Relaxed structures: Cmcm NbB(001) on P63mc Ru7B3(11-20)

4 cells of NbB(001) on 1 of Ru7B3(11-20), with [1-10] along [0001]; the film is strained by +4.8% and +0.8% in the plane and −1.3% along its normal. The learned potential PET-MAD placed the film on the substrate, for up to three pairs of terminations. DFT then relaxed up to 6 Å on each side of the interface, with the rest of the substrate held and the rest of the film rigid, and the same atoms of each slab alone.

The interface (56 B, 32 Nb and 56 Ru atoms), relaxed in r2SCAN+rVV10:
144
Lattice="4.6995 0 0 0 12.9101 0 0 0 40.32" pbc="T T F"
Ru 0.82 1.645 7.34
B 3.653 2.473 7.302
Ru 0.043 4.345 7.335
Ru 2.281 5.942 7.341
Ru 4.628 6.972 7.331
Ru 2.403 8.566 7.34
B 1.307 10.437 7.3
Ru 3.177 11.259 7.341
Ru 3.237 0.789 8.537
Ru 2.293 3.476 8.496
Ru 4.652 9.434 8.504
Ru 0.891 12.119 8.535
B 3.578 5.209 8.783
B 1.23 7.689 8.775
B 1.255 1.204 9.286
B 3.61 11.707 9.287
Ru 4.674 2.946 9.5
Ru 0.854 5.642 9.519
Ru 3.209 7.263 9.516
Ru 2.328 9.962 9.504
Ru 0.002 0.547 10.886
Ru 2.371 2.16 10.88
B 1.24 4.006 10.896
Ru 3.172 4.871 10.88
Ru 0.826 8.038 10.878
B 3.592 8.902 10.897
Ru 0.025 10.749 10.88
Ru 2.352 12.362 10.888
Ru 0.005 2.95 12.248
Ru 0.83 5.67 12.226
Ru 3.18 7.24 12.226
Ru 2.355 9.96 12.248
B 1.245 1.224 12.473
B 3.594 11.686 12.473
B 3.594 5.231 12.986
B 1.245 7.679 12.986
Ru 3.18 0.785 13.232
Ru 2.355 3.505 13.21
Ru 0.005 9.405 13.21
Ru 0.83 12.125 13.232
Ru 0.83 1.571 14.593
B 3.594 2.448 14.593
Ru 0.021 4.303 14.593
Ru 2.355 5.899 14.593
Ru 0.005 7.01 14.593
Ru 2.371 8.607 14.593
B 1.245 10.462 14.593
Ru 3.18 11.339 14.593
Ru 3.204 0.747 15.923
Ru 2.333 3.526 15.943
Ru 0.847 12.112 15.906
Ru 0.006 9.409 16.017
B 3.545 5.248 16.241
B 1.248 7.718 16.254
B 1.256 1.217 16.678
B 3.665 11.602 16.712
Ru 4.692 2.944 16.849
Ru 0.801 5.707 16.877
Ru 3.201 7.287 17.013
Ru 2.358 9.889 16.991
Ru 0.046 0.474 18.224
B 1.284 4.016 18.176
Ru 2.381 12.332 18.209
Ru 2.302 2.164 18.279
Ru 3.15 4.966 18.357
Ru 0.822 8.043 18.427
Ru 0.02 10.694 18.388
B 3.476 8.829 18.541
Ru 4.612 3.015 19.495
Ru 0.847 5.624 19.556
Ru 2.312 10.045 19.871
B 3.596 11.718 19.868
B 1.087 1.363 19.973
Ru 3.155 7.271 19.954
Ru 3.18 0.861 20.315
B 3.946 4.741 20.602
B 0.894 7.503 20.605
Ru 2.287 3.383 20.725
Ru 0.855 12.292 20.669
Ru 4.654 9.534 20.854
Nb 4.591 2.199 22.142
Nb 1.008 5.505 22.142
B 2.315 1.218 22.235
B 4.667 7.739 22.183
Nb 2.263 8.644 22.206
B 1.102 10.81 22.248
Nb 3.312 11.768 22.193
B 3.465 4.51 22.267
B 3.268 0.834 23.729
Nb 2.191 3.116 23.7
B 4.456 4.082 23.717
Nb 3.352 6.365 23.711
Nb 0.977 12.795 23.708
B 0.922 7.33 23.752
Nb 4.514 9.536 23.77
B 2.059 10.51 23.763
B 2.298 1.217 25.286
Nb 4.557 2.198 25.28
B 3.488 4.447 25.297
Nb 1.034 5.434 25.273
B 4.658 7.67 25.31
Nb 2.212 8.654 25.314
B 1.119 10.902 25.317
Nb 3.368 11.881 25.29
B 3.249 0.859 26.846
Nb 2.178 3.102 26.846
B 4.431 4.086 26.847
Nb 3.352 6.333 26.855
B 0.905 7.307 26.859
Nb 4.525 9.562 26.865
B 2.073 10.543 26.859
Nb 0.996 12.788 26.855
B 2.31 1.221 28.408
Nb 4.566 2.191 28.407
B 3.484 4.448 28.408
Nb 1.042 5.418 28.407
B 4.659 7.676 28.408
Nb 2.216 8.646 28.407
B 1.135 10.903 28.408
Nb 3.391 11.873 28.407
B 3.249 0.862 29.96
Nb 2.175 3.112 29.982
B 4.424 4.09 29.96
Nb 3.35 6.34 29.982
B 0.899 7.317 29.96
Nb 4.525 9.568 29.982
B 2.074 10.545 29.96
Nb 1 12.795 29.982
B 2.279 1.228 31.506
B 3.454 4.455 31.506
B 4.628 7.683 31.506
B 1.104 10.91 31.506
Nb 4.579 2.182 31.59
Nb 1.055 5.41 31.59
Nb 2.23 8.637 31.59
Nb 3.405 11.865 31.59
B 3.161 0.895 32.989
Nb 2.258 3.076 33.049
B 4.336 4.123 32.989
Nb 3.433 6.304 33.049
B 0.811 7.35 32.989
Nb 4.607 9.531 33.049
B 1.986 10.578 32.989
Nb 1.083 12.759 33.049

The slab of P63mc Ru7B3(11-20) alone (24 B and 56 Ru atoms), relaxed in r2SCAN+rVV10:
80
Lattice="4.6995 0 0 0 12.9101 0 0 0 26.88" pbc="T T F"
Ru 0.82 1.645 6.926
B 3.653 2.473 6.887
Ru 0.043 4.345 6.921
Ru 2.281 5.942 6.927
Ru 4.628 6.972 6.916
Ru 2.403 8.566 6.925
B 1.307 10.437 6.886
Ru 3.177 11.259 6.927
Ru 3.237 0.789 8.122
Ru 2.293 3.476 8.081
Ru 4.652 9.434 8.089
Ru 0.891 12.119 8.12
B 3.578 5.209 8.368
B 1.23 7.689 8.361
B 1.255 1.204 8.871
B 3.61 11.707 8.872
Ru 4.674 2.946 9.085
Ru 0.854 5.642 9.104
Ru 3.209 7.263 9.101
Ru 2.328 9.962 9.089
Ru 0.002 0.547 10.471
Ru 2.371 2.16 10.466
B 1.24 4.006 10.482
Ru 3.172 4.871 10.466
Ru 0.826 8.038 10.464
B 3.592 8.902 10.482
Ru 0.025 10.749 10.466
Ru 2.352 12.362 10.473
Ru 0.005 2.95 11.834
Ru 0.83 5.67 11.812
Ru 3.18 7.24 11.812
Ru 2.355 9.96 11.834
B 1.245 1.224 12.058
B 3.594 11.686 12.058
B 3.594 5.231 12.571
B 1.245 7.679 12.571
Ru 3.18 0.785 12.818
Ru 2.355 3.505 12.796
Ru 0.005 9.405 12.796
Ru 0.83 12.125 12.818
Ru 0.83 1.571 14.178
B 3.594 2.448 14.178
Ru 0.021 4.303 14.178
Ru 2.355 5.899 14.178
Ru 0.005 7.01 14.178
Ru 2.371 8.607 14.178
B 1.245 10.462 14.178
Ru 3.18 11.339 14.178
Ru 3.211 0.778 15.526
Ru 0.861 12.133 15.526
Ru 2.354 3.5 15.554
Ru 0.004 9.41 15.554
B 3.586 5.237 15.772
B 1.236 7.674 15.771
B 1.251 1.234 16.284
B 3.601 11.676 16.284
Ru 0.02 2.951 16.547
Ru 0.812 5.667 16.542
Ru 3.162 7.244 16.543
Ru 2.369 9.96 16.547
Ru 4.682 0.546 17.899
Ru 2.375 2.095 17.858
B 1.305 4.005 17.93
Ru 3.187 4.928 17.881
Ru 0.837 7.982 17.881
B 3.655 8.905 17.93
Ru 0.025 10.816 17.857
Ru 2.332 12.365 17.899
Ru 4.613 2.996 19.24
Ru 0.77 5.682 19.237
Ru 3.12 7.229 19.237
Ru 2.263 9.915 19.239
B 1.03 1.271 19.831
B 3.379 11.64 19.83
Ru 3.169 0.873 19.984
Ru 2.266 3.47 20.02
B 3.612 5.08 19.954
B 1.262 7.831 19.954
Ru 4.616 9.441 20.02
Ru 0.82 12.038 19.984

The strained slab of Cmcm NbB(001) alone (32 B and 32 Nb atoms), relaxed in r2SCAN+rVV10:
64
Lattice="4.6995 0 0 0 12.9101 0 0 0 24" pbc="T T F"
Nb 4.484 2.208 6.625
Nb 0.96 5.436 6.625
Nb 2.135 8.663 6.625
Nb 3.309 11.89 6.625
B 2.404 1.171 6.672
B 3.579 4.399 6.672
B 0.054 7.626 6.672
B 1.229 10.854 6.672
Nb 2.159 3.099 8.048
Nb 3.333 6.327 8.048
Nb 4.508 9.554 8.048
Nb 0.984 12.782 8.048
B 3.294 0.83 8.152
B 4.469 4.058 8.152
B 0.945 7.285 8.152
B 2.119 10.513 8.152
B 2.302 1.204 9.676
Nb 4.543 2.191 9.663
B 3.477 4.432 9.676
Nb 1.019 5.418 9.663
B 4.652 7.66 9.676
Nb 2.194 8.646 9.663
B 1.127 10.887 9.676
Nb 3.369 11.873 9.663
B 3.248 0.848 11.237
Nb 2.178 3.094 11.217
B 4.423 4.075 11.237
Nb 3.353 6.321 11.217
B 0.898 7.303 11.237
Nb 4.528 9.549 11.217
B 2.073 10.53 11.237
Nb 1.004 12.776 11.217
B 2.309 1.211 12.779
Nb 4.566 2.181 12.779
B 3.484 4.439 12.779
Nb 1.041 5.409 12.779
B 4.659 7.666 12.779
Nb 2.216 8.636 12.779
B 1.134 10.894 12.779
Nb 3.391 11.864 12.779
B 3.248 0.853 14.331
B 4.423 4.08 14.331
B 0.899 7.308 14.331
B 2.073 10.536 14.331
Nb 2.175 3.103 14.354
Nb 3.35 6.331 14.354
Nb 4.524 9.558 14.354
Nb 1 12.786 14.354
B 2.278 1.218 15.878
B 3.453 4.446 15.878
B 4.628 7.673 15.878
B 1.103 10.9 15.878
Nb 4.579 2.172 15.962
Nb 1.054 5.4 15.962
Nb 2.229 8.627 15.962
Nb 3.404 11.855 15.962
B 3.16 0.886 17.361
Nb 2.257 3.067 17.421
B 4.335 4.113 17.361
Nb 3.432 6.294 17.421
B 0.81 7.341 17.361
Nb 4.607 9.522 17.421
B 1.985 10.568 17.361
Nb 1.082 12.749 17.421

The interface (56 B, 32 Nb and 56 Ru atoms), relaxed in r2SCAN+rVV10:
144
Lattice="4.6995 0 0 0 12.9101 0 0 0 40.32" pbc="T T F"
Ru 3.175 0.832 7.338
Ru 2.222 3.456 7.31
Ru 4.574 9.455 7.308
Ru 0.829 12.075 7.333
B 3.566 5.082 7.397
B 1.208 7.819 7.398
B 1.071 1.298 7.487
B 3.421 11.61 7.484
Ru 4.563 2.988 8.046
Ru 2.214 9.92 8.044
Ru 0.729 5.682 8.06
Ru 3.079 7.226 8.058
Ru 0.029 0.559 9.391
B 1.247 4.008 9.353
B 3.596 8.896 9.351
Ru 2.38 12.346 9.392
Ru 2.379 2.078 9.477
Ru 3.14 4.907 9.466
Ru 0.796 8.002 9.468
Ru 0.031 10.828 9.473
Ru 0.01 2.963 10.783
Ru 0.823 5.663 10.771
Ru 3.177 7.243 10.771
Ru 2.361 9.944 10.781
B 1.238 1.24 11.056
B 3.592 11.666 11.055
B 3.589 5.225 11.54
B 1.24 7.679 11.542
Ru 3.218 0.786 11.75
Ru 2.348 3.495 11.765
Ru 0.002 9.412 11.763
Ru 0.869 12.118 11.752
Ru 0.83 1.571 13.126
B 3.594 2.448 13.126
Ru 0.021 4.303 13.126
Ru 2.355 5.899 13.126
Ru 0.005 7.01 13.126
Ru 2.371 8.607 13.126
B 1.245 10.462 13.126
Ru 3.18 11.339 13.126
Ru 3.18 0.785 14.486
Ru 2.355 3.505 14.508
Ru 0.005 9.405 14.508
Ru 0.83 12.125 14.486
B 3.594 5.231 14.732
B 1.245 7.679 14.732
B 1.245 1.224 15.245
B 3.594 11.686 15.245
Ru 0.005 2.95 15.47
Ru 0.83 5.67 15.492
Ru 3.18 7.24 15.492
Ru 2.355 9.96 15.47
Ru 3.202 4.835 16.825
Ru 0.851 8.02 16.82
B 3.634 8.909 16.823
Ru 0.026 10.803 16.829
Ru 2.377 12.346 16.848
Ru 0.021 0.555 16.939
Ru 2.357 2.11 16.903
B 1.253 3.965 16.864
Ru 0.878 5.666 18.147
Ru 3.245 7.199 18.104
Ru 2.377 10.054 18.115
Ru 0.1 2.914 18.368
B 1.167 1.076 18.598
B 3.647 11.716 18.568
B 3.786 5.133 18.919
B 1.26 7.657 18.9
Ru 4.629 9.448 19.121
Ru 3.136 0.823 19.217
Ru 2.446 3.522 19.24
B 1.425 10.444 19.932
Ru 0.569 12.288 19.933
Ru 2.442 5.908 20.32
Ru 2.414 8.603 20.4
Ru 4.634 7.222 20.501
B 3.838 2.466 20.564
Ru 1.242 1.8 20.809
Ru 0.16 4.46 20.795
Ru 2.931 11.329 20.85
Nb 0.362 10.052 22.011
B 1.404 12.58 22.026
Nb 3.747 0.632 22.052
Nb 2.536 3.8 22.172
B 3.746 5.96 22.217
B 0.036 2.841 22.258
Nb 1.483 6.962 22.403
B 2.603 9.279 22.353
B 0.411 12.12 23.626
Nb 1.437 1.47 23.71
Nb 2.677 11.181 23.695
B 3.866 2.435 23.757
Nb 0.306 4.666 23.789
B 2.785 5.627 23.817
Nb 3.876 7.921 23.751
B 1.605 8.91 23.799
Nb 3.791 0.544 25.26
B 0.161 2.788 25.322
Nb 2.607 3.758 25.323
B 3.716 6.014 25.347
B 2.548 9.27 25.321
Nb 0.29 10.258 25.267
B 1.348 12.489 25.26
Nb 1.466 7.007 25.353
Nb 2.655 11.153 26.849
B 0.404 12.121 26.836
Nb 1.476 1.444 26.855
B 3.924 2.423 26.864
Nb 0.308 4.674 26.884
B 2.763 5.655 26.881
Nb 3.839 7.926 26.876
B 1.586 8.91 26.87
Nb 3.791 0.542 28.418
B 0.174 2.8 28.419
Nb 2.617 3.77 28.418
B 3.698 6.027 28.419
Nb 1.442 6.997 28.418
B 2.523 9.255 28.419
Nb 0.267 10.225 28.418
B 1.348 12.482 28.419
Nb 1.483 1.464 29.994
B 3.934 2.441 29.971
Nb 0.308 4.691 29.994
B 2.759 5.669 29.971
Nb 3.832 7.919 29.994
B 1.584 8.896 29.971
Nb 2.658 11.147 29.994
B 0.409 12.124 29.971
B 0.204 2.806 31.517
B 3.729 6.034 31.517
B 2.554 9.261 31.517
B 1.379 12.489 31.517
Nb 3.778 0.533 31.601
Nb 2.603 3.761 31.601
Nb 1.428 6.989 31.601
Nb 0.254 10.216 31.601
B 4.022 2.474 33
B 2.847 5.702 33
B 1.672 8.929 33
B 0.497 12.157 33
Nb 1.4 1.428 33.06
Nb 0.226 4.655 33.06
Nb 3.75 7.883 33.06
Nb 2.575 11.11 33.06

The slab of P63mc Ru7B3(11-20) alone (24 B and 56 Ru atoms), relaxed in r2SCAN+rVV10:
80
Lattice="4.6995 0 0 0 12.9101 0 0 0 26.88" pbc="T T F"
Ru 3.175 0.832 6.916
Ru 2.222 3.456 6.888
Ru 4.574 9.455 6.886
Ru 0.829 12.075 6.911
B 3.566 5.082 6.975
B 1.208 7.819 6.976
B 1.071 1.298 7.064
B 3.421 11.61 7.062
Ru 4.563 2.988 7.624
Ru 0.729 5.682 7.638
Ru 3.079 7.226 7.636
Ru 2.214 9.92 7.622
B 1.247 4.008 8.931
B 3.596 8.896 8.929
Ru 0.029 0.559 8.969
Ru 3.14 4.907 9.044
Ru 0.796 8.002 9.046
Ru 2.38 12.346 8.97
Ru 2.379 2.078 9.055
Ru 0.031 10.828 9.051
Ru 0.823 5.663 10.349
Ru 3.177 7.243 10.349
Ru 0.01 2.963 10.361
Ru 2.361 9.944 10.359
B 1.238 1.24 10.634
B 3.592 11.666 10.633
B 3.589 5.225 11.118
B 1.24 7.679 11.12
Ru 3.218 0.786 11.328
Ru 2.348 3.495 11.343
Ru 0.002 9.412 11.341
Ru 0.869 12.118 11.33
Ru 0.83 1.571 12.703
B 3.594 2.448 12.703
Ru 0.021 4.303 12.703
Ru 2.355 5.899 12.703
Ru 0.005 7.01 12.703
Ru 2.371 8.607 12.703
B 1.245 10.462 12.703
Ru 3.18 11.339 12.703
Ru 3.18 0.785 14.064
Ru 2.355 3.505 14.086
Ru 0.005 9.405 14.086
Ru 0.83 12.125 14.064
B 3.594 5.231 14.31
B 1.245 7.679 14.31
B 1.245 1.224 14.823
B 3.594 11.686 14.823
Ru 0.005 2.95 15.048
Ru 2.355 9.96 15.048
Ru 0.83 5.67 15.07
Ru 3.18 7.24 15.07
Ru 0.015 0.545 16.417
Ru 2.365 2.156 16.422
B 1.228 4.007 16.429
Ru 3.163 4.884 16.429
Ru 0.812 8.026 16.429
B 3.577 8.903 16.429
Ru 0.016 10.754 16.422
Ru 2.364 12.365 16.417
Ru 4.655 2.95 17.8
Ru 0.87 5.678 17.825
Ru 3.22 7.231 17.825
Ru 2.304 9.96 17.8
B 1.248 1.246 18.039
B 3.599 11.664 18.038
B 3.56 5.17 18.543
B 1.21 7.74 18.543
Ru 3.207 0.767 18.777
Ru 2.286 3.433 18.782
Ru 4.636 9.478 18.782
Ru 0.857 12.144 18.778
Ru 0.767 1.637 19.993
B 3.61 2.482 20.045
Ru 0.036 4.347 19.988
Ru 2.309 5.946 20.007
Ru 4.659 6.966 20.009
Ru 2.385 8.564 19.988
B 1.26 10.428 20.046
Ru 3.116 11.273 19.992

The interface (56 B, 32 Nb and 56 Ru atoms), relaxed in r2SCAN+rVV10:
144
Lattice="4.6995 0 0 0 12.9101 0 0 0 40.32" pbc="T T F"
B 3.632 2.477 6.85
Ru 0.847 1.68 6.923
Ru 0.029 4.35 6.933
Ru 4.521 6.928 7.049
Ru 3.279 0.767 8.108
Ru 2.357 3.523 8.094
B 3.386 5.373 8.161
B 1.251 7.837 8.171
Ru 4.512 9.425 8.224
Ru 0.812 12.058 8.212
B 3.46 11.559 8.471
B 1.268 1.141 8.82
Ru 0.043 2.966 9.044
Ru 0.936 5.646 9.006
Ru 3.056 7.299 9.021
Ru 2.15 9.941 8.969
Ru 3.214 4.907 10.338
B 3.573 8.927 10.315
Ru 2.357 12.323 10.311
Ru 4.691 0.514 10.396
Ru 2.41 2.11 10.38
B 1.305 3.99 10.431
Ru 0.794 8.022 10.39
Ru 4.696 10.794 10.433
Ru 0.833 5.665 11.726
Ru 3.187 7.257 11.731
Ru 2.348 9.952 11.736
Ru 0.004 2.942 11.753
B 1.244 1.225 11.973
B 3.567 11.691 11.984
B 3.594 5.231 12.463
B 1.245 7.679 12.463
Ru 3.18 0.785 12.71
Ru 2.355 3.505 12.688
Ru 0.005 9.405 12.688
Ru 0.83 12.125 12.71
Ru 0.83 1.571 14.07
B 3.594 2.448 14.07
Ru 0.021 4.303 14.07
Ru 2.355 5.899 14.07
Ru 0.005 7.01 14.07
Ru 2.371 8.607 14.07
B 1.245 10.462 14.07
Ru 3.18 11.339 14.07
Ru 3.18 0.785 15.431
Ru 0.83 12.125 15.431
Ru 2.355 3.505 15.452
Ru 0.005 9.405 15.452
B 3.594 5.231 15.677
B 1.245 7.679 15.677
B 3.628 11.639 16.146
B 1.233 1.215 16.199
Ru 4.683 2.94 16.448
Ru 0.828 5.68 16.396
Ru 3.179 7.258 16.444
Ru 2.365 9.945 16.429
B 1.265 3.99 17.748
Ru 2.345 12.369 17.661
Ru 2.332 2.11 17.802
Ru 3.136 4.95 17.779
Ru 0.89 8.007 17.834
B 3.685 8.9 17.792
Ru 0.072 10.811 17.775
Ru 4.686 0.629 17.864
Ru 0.69 5.647 19.035
Ru 4.518 3.02 19.154
Ru 3.219 7.253 19.233
Ru 2.502 10.032 19.156
B 3.686 11.972 19.3
B 1.171 1.453 19.737
Ru 1.105 12.227 19.93
Ru 2.147 3.575 20.002
B 3.567 5.157 19.987
B 1.104 7.506 20.046
Ru 0.131 9.393 20.057
Ru 3.199 1.105 20.354
B 1.593 10.574 21.221
Ru 1.721 5.733 21.414
Ru 2.509 8.553 21.439
Ru 3.591 11.576 21.374
Nb 2.839 3.17 22.445
B 3.701 0.775 22.534
Nb 3.959 6.358 22.548
B 0.42 4.16 22.647
Nb 1.397 12.685 22.555
B 1.433 7.338 22.832
Nb 0.211 9.499 22.76
B 2.428 10.42 22.797
B 2.755 1.222 24.074
Nb 0.393 2.195 24.07
B 4.05 4.481 24.134
Nb 1.622 5.398 24.228
Nb 3.813 11.858 24.202
B 0.446 7.634 24.258
Nb 2.701 8.612 24.298
B 1.538 10.886 24.261
B 3.746 0.859 25.697
Nb 2.706 3.093 25.68
B 0.258 4.057 25.731
Nb 1.475 12.795 25.725
Nb 3.871 6.297 25.755
B 1.402 7.287 25.817
Nb 0.298 9.534 25.798
B 2.537 10.542 25.799
B 2.801 1.22 27.28
Nb 0.359 2.183 27.286
B 3.994 4.419 27.299
Nb 1.54 5.395 27.324
B 0.456 7.644 27.336
Nb 2.7 8.634 27.347
B 1.617 10.9 27.328
Nb 3.865 11.889 27.31
B 3.744 0.842 28.867
Nb 2.662 3.099 28.866
B 0.219 4.069 28.867
Nb 3.837 6.327 28.866
B 1.394 7.297 28.867
Nb 0.312 9.554 28.866
B 2.569 10.524 28.867
Nb 1.487 12.782 28.866
B 2.805 1.2 30.419
Nb 0.353 2.177 30.441
B 3.979 4.428 30.419
Nb 1.528 5.405 30.441
B 0.455 7.655 30.419
Nb 2.703 8.632 30.441
B 1.63 10.883 30.419
Nb 3.878 11.86 30.441
B 3.775 0.835 31.965
Nb 2.649 3.108 32.049
B 0.25 4.062 31.965
Nb 3.824 6.335 32.049
B 1.425 7.29 31.965
Nb 0.299 9.563 32.049
B 2.6 10.518 31.965
Nb 1.474 12.79 32.049
B 2.893 1.167 33.448
B 4.068 4.395 33.448
B 0.543 7.622 33.448
B 1.718 10.85 33.448
Nb 0.271 2.214 33.508
Nb 1.446 5.441 33.508
Nb 2.621 8.669 33.508
Nb 3.796 11.896 33.508

The slab of P63mc Ru7B3(11-20) alone (24 B and 56 Ru atoms), relaxed in r2SCAN+rVV10:
80
Lattice="4.6995 0 0 0 12.9101 0 0 0 28" pbc="T T F"
B 3.632 2.477 6.781
Ru 0.847 1.68 6.855
Ru 0.029 4.35 6.864
Ru 4.521 6.928 6.98
Ru 3.279 0.767 8.039
Ru 2.357 3.523 8.026
B 3.386 5.373 8.093
B 1.251 7.837 8.102
Ru 0.812 12.058 8.143
Ru 4.512 9.425 8.155
B 3.46 11.559 8.402
B 1.268 1.141 8.752
Ru 0.936 5.646 8.937
Ru 2.15 9.941 8.9
Ru 0.043 2.966 8.975
Ru 3.056 7.299 8.952
B 3.573 8.927 10.247
Ru 2.357 12.323 10.242
Ru 4.691 0.514 10.327
Ru 2.41 2.11 10.311
Ru 3.214 4.907 10.269
Ru 0.794 8.022 10.322
B 1.305 3.99 10.362
Ru 4.696 10.794 10.364
Ru 0.004 2.942 11.684
Ru 0.833 5.665 11.657
Ru 3.187 7.257 11.662
Ru 2.348 9.952 11.668
B 1.244 1.225 11.904
B 3.567 11.691 11.915
B 3.594 5.231 12.395
B 1.245 7.679 12.395
Ru 3.18 0.785 12.641
Ru 2.355 3.505 12.619
Ru 0.005 9.405 12.619
Ru 0.83 12.125 12.641
Ru 0.83 1.571 14.001
B 3.594 2.448 14.001
Ru 0.021 4.303 14.001
Ru 2.355 5.899 14.001
Ru 0.005 7.01 14.001
Ru 2.371 8.607 14.001
B 1.245 10.462 14.001
Ru 3.18 11.339 14.001
Ru 3.18 0.785 15.362
Ru 2.355 3.505 15.384
Ru 0.005 9.405 15.384
Ru 0.83 12.125 15.362
B 3.594 5.231 15.608
B 1.245 7.679 15.608
B 1.216 1.222 16.109
B 3.617 11.675 16.122
Ru 2.358 9.973 16.331
Ru 0.006 2.954 16.364
Ru 0.834 5.652 16.362
Ru 3.158 7.236 16.361
Ru 2.356 2.095 17.655
Ru 3.149 4.905 17.714
B 3.672 8.913 17.651
Ru 0.059 10.784 17.735
Ru 2.326 12.389 17.678
Ru 4.686 0.573 17.778
B 1.263 3.968 17.76
Ru 0.881 7.983 17.761
Ru 3.297 7.266 19.044
Ru 2.382 9.952 19.013
Ru 4.532 2.981 19.108
Ru 0.708 5.617 19.053
B 3.6 11.763 19.279
B 1.066 1.38 19.675
Ru 3.162 0.872 19.893
Ru 2.183 3.482 19.892
B 3.613 5.104 19.934
B 1.073 7.553 19.936
Ru 4.683 9.388 20.009
Ru 0.906 12.167 19.998
Ru 2.142 6.014 21.048
Ru 2.419 8.552 21.155
B 1.299 10.392 21.236
Ru 3.16 11.259 21.175
